Relaxed structures: Sr2HfTe4

One point defect at a time was put into Sr2HfTe4: Te vacancy (5-fold site); O interstitial. The perfect cell has 28 atoms. Its lattice was held, and the atoms relaxed.

A neutral Te vacancy (5-fold site) in Sr2HfTe4 (Pbam), 28-atom cell, spin-polarized, relaxed in r2SCAN (VASP):
27
Lattice="0 0 8.8944 8.2405 0 4.4472 0 13.4942 0" pbc="T T T"
Te 3.108 4.072 2.224
Hf 4.111 6.755 2.224
Te 1.905 0.554 4.396
Sr 4.877 2.411 4.436
Te 2.239 7.514 4.415
Sr 7.446 9.185 4.444
Sr 3.325 10.999 4.445
Sr 0.744 4.427 4.456
Te 5.962 6.101 4.453
Te 6.466 12.735 4.496
Hf 8.224 0.099 6.671
Te 7.259 2.717 6.671
Te 3.117 4.083 6.671
Hf 4.102 6.78 6.671
Te 5.134 9.472 6.671
Te 0.984 10.756 6.671
Hf 0.04 13.458 6.671
Te 6.466 12.735 8.846
Te 1.905 0.554 8.945
Sr 4.877 2.411 8.906
Sr 0.744 4.427 8.886
Te 5.962 6.101 8.889
Te 2.239 7.514 8.927
Sr 7.446 9.185 8.897
Sr 3.325 10.999 8.897
Te 7.289 2.642 11.118
Te 5.089 9.472 11.118

A neutral Te vacancy (5-fold site) in Sr2HfTe4 (Pbam), 28-atom cell, spin-polarized, relaxed in PBEsol (VASP):
27
Lattice="0 0 8.7832 8.1787 0 4.3916 0 13.13 0" pbc="T T T"
Te 3.084 3.912 2.196
Te 1.865 0.583 4.342
Te 2.236 7.335 4.349
Sr 4.852 2.317 4.374
Sr 0.772 4.296 4.402
Te 5.917 5.888 4.409
Sr 7.388 8.911 4.391
Sr 3.294 10.714 4.392
Te 6.413 12.358 4.445
Hf 8.139 0.149 6.587
Te 7.173 2.72 6.587
Te 3.097 3.916 6.587
Hf 4.056 6.599 6.587
Te 5.106 9.252 6.587
Te 0.98 10.439 6.587
Hf 0.012 13.116 6.587
Te 6.413 12.358 8.73
Te 1.865 0.583 8.832
Sr 4.852 2.317 8.801
Sr 0.772 4.296 8.773
Te 5.917 5.888 8.766
Te 2.236 7.335 8.826
Sr 7.388 8.911 8.784
Sr 3.294 10.714 8.783
Te 7.216 2.637 10.979
Hf 4.113 6.558 10.979
Te 5.073 9.251 10.979

A neutral O interstitial in Sr2HfTe4 (Pbam), 28-atom cell, relaxed in r2SCAN (VASP):
29
Lattice="0 0 8.8944 8.2405 0 4.4472 0 13.4942 0" pbc="T T T"
Te 0.888 10.938 2.158
Te 3.284 4.04 2.425
Hf 4.203 6.722 2.364
Te 6.224 12.373 3.829
Sr 3.246 10.917 4.401
Te 2.006 0.659 4.453
Te 6.07 6.098 4.538
Te 2.346 7.452 4.525
Sr 7.51 9.116 4.458
Sr 5.1 2.163 4.682
Sr 0.904 4.388 4.656
O 6.548 0.155 5.443
Hf 0.221 0.012 6.5
Hf 8.047 0.158 6.648
Te 5.126 9.478 6.696
Te 1.034 10.763 6.683
Te 3.31 4.063 6.769
Hf 4.234 6.774 6.808
Te 7.39 2.915 6.902
Te 1.795 0.682 8.91
Sr 7.524 9.202 8.867
Sr 3.357 11.14 8.915
Te 6.415 12.864 8.931
Sr 0.936 4.271 9.018
Te 6.066 6.125 9.016
Te 2.352 7.398 8.998
Sr 4.967 2.44 9.056
Te 5.165 9.486 11.091
Te 7.338 2.634 11.264

A neutral O interstitial in Sr2HfTe4 (Pbam), 28-atom cell, relaxed in PBEsol (VASP):
29
Lattice="0 0 8.7832 8.1787 0 4.3916 0 13.13 0" pbc="T T T"
Te 0.904 10.618 2.103
Te 3.24 3.891 2.395
Hf 4.166 6.541 2.403
Te 6.158 11.939 3.738
Sr 3.206 10.654 4.338
Te 1.963 0.688 4.355
Sr 7.459 8.816 4.406
Te 6.012 5.863 4.51
Te 2.336 7.284 4.499
Sr 5.058 2.136 4.623
Sr 0.913 4.262 4.617
O 6.469 0.207 5.33
Hf 0.213 13.117 6.391
Hf 7.971 0.169 6.512
Te 5.105 9.269 6.593
Te 1.047 10.415 6.615
Te 3.274 3.923 6.709
Te 7.308 2.9 6.83
Hf 4.22 6.599 6.797
Sr 7.477 8.965 8.736
Te 1.778 0.701 8.77
Sr 3.341 10.861 8.795
Te 6.387 12.453 8.781
Sr 4.932 2.328 8.947
Sr 0.927 4.162 8.911
Te 6.025 5.937 8.947
Te 2.358 7.25 8.925
Te 5.17 9.29 10.945
Te 7.262 2.581 11.125
